Relaxed structures from a DFT study of H2S adsorbed on fluorinated monoclinic HfO2(-111), with 18.3 F per nm²

They can include metastable forms and reference structures, such as a clean host or a free molecule. Learned potentials proposed many of the starting structures, and made any amorphous part.

A slab (F48H2Hf36O48S), relaxed in r2SCAN+rVV10 with the first 48 atoms held:
135
Lattice="11.8704 0 0 -4.9449 11.0328 0 0 0 28" pbc="T T F"
F 9.338 1.95 5.002
F 3.736 5.632 5
F -1.868 9.308 5
F 6.496 1.331 5.55
F 0.893 5.012 5.549
F 7.156 8.689 5.55
F 2.478 2.905 5.79
F 8.741 6.584 5.793
F 3.136 10.257 5.793
F -0.059 2.375 5.91
F 6.208 6.051 5.912
F 0.603 9.726 5.913
F 7.902 3.656 6.112
F 2.297 7.333 6.113
F -3.308 11.009 6.113
F 10.588 0.273 6.436
F 4.982 3.952 6.436
F -0.624 7.63 6.437
O 4.238 0.622 6.831
Hf 9.644 2.478 6.787
O -1.368 4.301 6.831
Hf 4.039 6.155 6.787
O 4.898 7.978 6.832
Hf -1.566 9.832 6.787
Hf 6.326 0.195 7.047
Hf 0.721 3.875 7.045
Hf 6.986 7.552 7.046
Hf 3.796 2.488 7.232
Hf -1.809 6.166 7.234
Hf 4.457 9.844 7.234
F 8.348 0.873 7.5
F 2.743 4.551 7.499
F -2.862 8.229 7.502
Hf 0.484 0.349 7.714
Hf 6.749 4.027 7.713
Hf 1.143 7.705 7.713
F 1.806 2.053 7.871
O 5.873 2.157 7.941
F 8.072 5.729 7.873
O 0.267 5.835 7.941
F 2.467 9.407 7.875
O 6.533 9.512 7.942
O -0.677 2.062 8.205
O 5.588 5.74 8.205
O -0.017 9.419 8.206
O 8.494 3.226 8.455
O 2.889 6.904 8.455
O -2.716 10.583 8.455
O 3.813 2.91 9.183
O -1.793 6.588 9.173
O 4.474 10.272 9.167
O 6.598 0.207 9.486
O 1.007 3.887 9.502
O 7.263 7.557 9.48
O 0.212 0.254 9.817
O 6.474 3.928 9.82
O 0.875 7.602 9.816
Hf 5.498 1.978 10.116
Hf -0.116 5.658 10.108
Hf 6.169 9.326 10.086
O 4.212 0.419 10.284
Hf -0.285 2.322 10.303
O -1.4 4.099 10.26
Hf 5.976 5.993 10.293
O 4.865 7.778 10.251
Hf 0.366 9.667 10.29
O 9.642 1.685 10.547
Hf 8.532 3.469 10.514
O 4.024 5.362 10.54
Hf 2.931 7.154 10.494
O -1.582 9.04 10.514
Hf -2.684 10.82 10.51
Hf 8.351 0.128 10.709
Hf 2.761 3.789 10.738
Hf -2.85 7.484 10.727
O 1.768 1.846 10.992
O 8.03 5.527 10.978
O 2.418 9.204 10.984
O 7.254 1.902 11.338
O -3.972 9.255 11.334
O 1.641 5.581 11.362
O 5.088 10.202 11.63
O 4.429 2.848 11.693
O -1.157 6.555 11.654
O -0.224 2.638 12.349
O 6.014 6.285 12.333
O 0.381 9.865 12.349
O 2.612 0.001 12.592
O 8.89 3.718 12.615
O 3.273 7.388 12.597
O 3.031 10.959 12.842
F 0.138 0.083 12.918
O 2.385 3.604 12.901
F 6.422 3.76 12.927
O -3.249 7.309 12.86
Hf 1.487 1.75 13.081
Hf 7.745 5.45 13.062
F 0.813 7.376 13.122
Hf 2.133 9.115 13.083
F 5.549 1.181 13.31
F 6.151 8.592 13.322
F -0.119 5.001 13.422
Hf 2.008 5.595 13.593
Hf 5.088 10.641 13.567
Hf 7.58 1.905 13.725
Hf 4.491 3.283 13.679
Hf -1.221 6.986 13.657
Hf -3.689 9.301 13.729
O 4.055 5.181 13.84
O 9.675 1.495 13.872
Hf 4.864 7.016 14.032
O -1.636 8.883 13.96
Hf -0.748 10.672 14.025
Hf -1.389 3.342 14.06
F 3.299 1.718 14.268
F -2.42 5.478 14.38
F 3.914 9.147 14.368
F 0.369 2.17 14.696
F 6.587 5.796 14.678
F 1.013 9.549 14.694
F 8.416 3.322 14.944
F 2.73 7.028 14.892
F -2.952 10.804 14.893
F 5.987 2.777 14.972
F 6.404 10.251 15.014
F 7.528 0.714 15.216
F 1.621 4.67 15.208
F 8.001 8.147 15.227
F -0.25 6.793 15.297
F 4.491 0.179 15.821
F -1.08 3.819 15.856
F 5.134 7.417 15.859
S 3.683 3.514 16.561
H 3.675 4.841 16.766
H 4.919 3.356 17.064

A slab (F48H2Hf36O48S), relaxed in r2SCAN+rVV10 with the first 48 atoms held:
135
Lattice="11.8704 0 0 -4.9449 11.0328 0 0 0 28" pbc="T T F"
F 9.338 1.95 5.002
F 3.736 5.632 5
F -1.868 9.308 5
F 6.496 1.331 5.55
F 0.893 5.012 5.549
F 7.156 8.689 5.55
F 2.478 2.905 5.79
F 8.741 6.584 5.793
F 3.136 10.257 5.793
F -0.059 2.375 5.91
F 6.208 6.051 5.912
F 0.603 9.726 5.913
F 7.902 3.656 6.112
F 2.297 7.333 6.113
F -3.308 11.009 6.113
F 10.588 0.273 6.436
F 4.982 3.952 6.436
F -0.624 7.63 6.437
O 4.238 0.622 6.831
Hf 9.644 2.478 6.787
O -1.368 4.301 6.831
Hf 4.039 6.155 6.787
O 4.898 7.978 6.832
Hf -1.566 9.832 6.787
Hf 6.326 0.195 7.047
Hf 0.721 3.875 7.045
Hf 6.986 7.552 7.046
Hf 3.796 2.488 7.232
Hf -1.809 6.166 7.234
Hf 4.457 9.844 7.234
F 8.348 0.873 7.5
F 2.743 4.551 7.499
F -2.862 8.229 7.502
Hf 0.484 0.349 7.714
Hf 6.749 4.027 7.713
Hf 1.143 7.705 7.713
F 1.806 2.053 7.871
O 5.873 2.157 7.941
F 8.072 5.729 7.873
O 0.267 5.835 7.941
F 2.467 9.407 7.875
O 6.533 9.512 7.942
O -0.677 2.062 8.205
O 5.588 5.74 8.205
O -0.017 9.419 8.206
O 8.494 3.226 8.455
O 2.889 6.904 8.455
O -2.716 10.583 8.455
O 3.811 2.91 9.172
O -1.792 6.595 9.167
O 4.473 10.266 9.185
O 6.612 0.209 9.504
O 0.998 3.88 9.479
O 7.259 7.562 9.487
O 0.209 0.25 9.821
O 6.481 3.925 9.816
O 0.872 7.609 9.816
Hf 5.489 1.981 10.108
Hf -0.096 5.648 10.085
Hf 6.159 9.333 10.117
O 4.205 0.422 10.261
Hf -0.289 2.315 10.293
O -1.401 4.1 10.25
Hf 5.971 5.989 10.289
O 4.872 7.774 10.284
Hf 0.375 9.677 10.304
O 9.629 1.685 10.54
Hf 8.537 3.475 10.494
O 4.023 5.363 10.513
Hf 2.921 7.144 10.51
O -1.569 9.04 10.548
Hf -2.678 10.824 10.514
Hf 8.366 0.111 10.739
Hf 2.756 3.807 10.726
Hf -2.86 7.483 10.709
O 1.764 1.851 10.978
O 8.024 5.527 10.984
O 2.427 9.201 10.994
O 1.633 5.578 11.334
O -3.956 9.257 11.339
O 7.246 1.903 11.363
O -1.178 6.524 11.629
O 4.448 2.879 11.653
O 5.09 10.203 11.694
O -0.253 2.608 12.333
O 5.985 6.185 12.348
O 0.436 9.993 12.35
O 2.625 0.042 12.615
O 8.877 3.709 12.597
O 3.272 7.356 12.591
O -3.234 7.281 12.842
F 0.157 0.082 12.928
O 2.357 3.632 12.859
F 0.796 7.439 12.917
O 3.046 10.959 12.904
Hf 1.479 1.774 13.062
F 6.417 3.699 13.124
Hf 7.737 5.437 13.082
Hf 2.147 9.104 13.084
F -0.116 4.915 13.322
F 6.211 8.534 13.31
F 5.485 1.325 13.423
Hf 7.613 1.919 13.592
Hf -1.178 6.964 13.567
Hf 4.383 3.309 13.658
Hf 1.915 5.625 13.726
Hf -3.63 9.26 13.726
Hf 5.151 10.639 13.679
O 9.66 1.505 13.841
O -1.536 8.852 13.871
Hf -1.403 3.339 14.034
O 3.967 5.208 13.961
Hf 4.857 6.995 14.025
Hf -0.729 10.699 14.06
F 3.962 9.072 14.268
F 3.183 1.801 14.38
F -2.35 5.468 14.368
F 0.32 2.118 14.678
F 6.62 5.876 14.694
F 1.029 9.527 14.697
F 8.334 3.353 14.891
F 2.644 7.132 14.889
F -2.795 10.678 14.945
F 0.135 6.574 15.015
F 6.647 10.13 14.972
F 7.225 0.997 15.208
F 1.733 4.472 15.225
F 8.191 8.068 15.216
F 5.349 3.119 15.3
F 5.142 7.525 15.824
F 4.524 0.144 15.857
F -1.136 3.732 15.864
S 4.341 10.868 16.564
H 9.283 1.163 16.77
H 5.578 10.71 17.067

A slab (F48H2Hf36O48S), relaxed in r2SCAN+rVV10 with the first 48 atoms held:
135
Lattice="11.8704 0 0 -4.9449 11.0328 0 0 0 28" pbc="T T F"
F 9.338 1.95 5.002
F 3.736 5.632 5
F -1.868 9.308 5
F 6.496 1.331 5.55
F 0.893 5.012 5.549
F 7.156 8.689 5.55
F 2.478 2.905 5.79
F 8.741 6.584 5.793
F 3.136 10.257 5.793
F -0.059 2.375 5.91
F 6.208 6.051 5.912
F 0.603 9.726 5.913
F 7.902 3.656 6.112
F 2.297 7.333 6.113
F -3.308 11.009 6.113
F 10.588 0.273 6.436
F 4.982 3.952 6.436
F -0.624 7.63 6.437
O 4.238 0.622 6.831
Hf 9.644 2.478 6.787
O -1.368 4.301 6.831
Hf 4.039 6.155 6.787
O 4.898 7.978 6.832
Hf -1.566 9.832 6.787
Hf 6.326 0.195 7.047
Hf 0.721 3.875 7.045
Hf 6.986 7.552 7.046
Hf 3.796 2.488 7.232
Hf -1.809 6.166 7.234
Hf 4.457 9.844 7.234
F 8.348 0.873 7.5
F 2.743 4.551 7.499
F -2.862 8.229 7.502
Hf 0.484 0.349 7.714
Hf 6.749 4.027 7.713
Hf 1.143 7.705 7.713
F 1.806 2.053 7.871
O 5.873 2.157 7.941
F 8.072 5.729 7.873
O 0.267 5.835 7.941
F 2.467 9.407 7.875
O 6.533 9.512 7.942
O -0.677 2.062 8.205
O 5.588 5.74 8.205
O -0.017 9.419 8.206
O 8.494 3.226 8.455
O 2.889 6.904 8.455
O -2.716 10.583 8.455
O 3.812 2.911 9.171
O -1.792 6.595 9.167
O 4.473 10.266 9.185
O 6.612 0.209 9.503
O 0.998 3.88 9.479
O 7.259 7.562 9.486
O 0.209 0.25 9.82
O 6.481 3.925 9.816
O 0.872 7.61 9.816
Hf 5.489 1.98 10.107
Hf -0.096 5.648 10.085
Hf 6.159 9.333 10.118
O -1.401 4.1 10.25
O 4.205 0.422 10.261
Hf -0.289 2.316 10.293
Hf 5.972 5.989 10.29
O 4.872 7.774 10.284
Hf 0.375 9.678 10.304
O 9.629 1.685 10.54
Hf 8.537 3.476 10.494
O 4.023 5.363 10.513
Hf 2.921 7.144 10.51
O -1.568 9.04 10.547
Hf -2.678 10.824 10.514
Hf 8.366 0.111 10.739
Hf 2.755 3.807 10.726
Hf -2.86 7.483 10.709
O 1.765 1.851 10.977
O 8.024 5.527 10.984
O 2.428 9.202 10.993
O 1.633 5.578 11.333
O -3.955 9.258 11.339
O 7.247 1.903 11.362
O -1.177 6.524 11.629
O 4.448 2.879 11.652
O 5.09 10.204 11.694
O -0.252 2.608 12.333
O 5.986 6.187 12.348
O 0.437 9.994 12.35
O 2.625 0.043 12.615
O 8.878 3.71 12.596
O 3.272 7.355 12.591
O -3.234 7.281 12.842
F 0.157 0.083 12.928
O 2.357 3.633 12.858
F 0.797 7.439 12.917
O 3.046 10.96 12.903
Hf 1.48 1.774 13.061
F 6.417 3.7 13.119
Hf 7.738 5.437 13.083
Hf 2.147 9.104 13.083
F -0.115 4.915 13.321
F 6.211 8.535 13.31
F 5.485 1.325 13.421
Hf 7.613 1.92 13.592
Hf -1.178 6.965 13.566
Hf 4.383 3.31 13.656
Hf 1.916 5.625 13.726
Hf -3.63 9.26 13.726
Hf 5.151 10.64 13.68
O 9.659 1.506 13.843
O -1.535 8.852 13.87
Hf -1.402 3.34 14.033
O 3.967 5.208 13.961
Hf 4.857 6.995 14.024
Hf -0.729 10.699 14.06
F 3.963 9.072 14.266
F 3.184 1.802 14.38
F -2.349 5.468 14.367
F 0.322 2.12 14.678
F 6.619 5.875 14.694
F 1.03 9.528 14.697
F 8.331 3.357 14.888
F 2.646 7.132 14.889
F -2.795 10.678 14.944
F 0.135 6.575 15.015
F 6.648 10.131 14.972
F 7.226 0.998 15.209
F 1.733 4.473 15.225
F 8.191 8.068 15.216
F 5.354 3.119 15.296
F 5.144 7.527 15.823
F 4.524 0.145 15.856
F -1.138 3.73 15.864
S 4.337 10.865 16.559
H 9.296 1.16 16.768
H 5.572 10.692 17.064
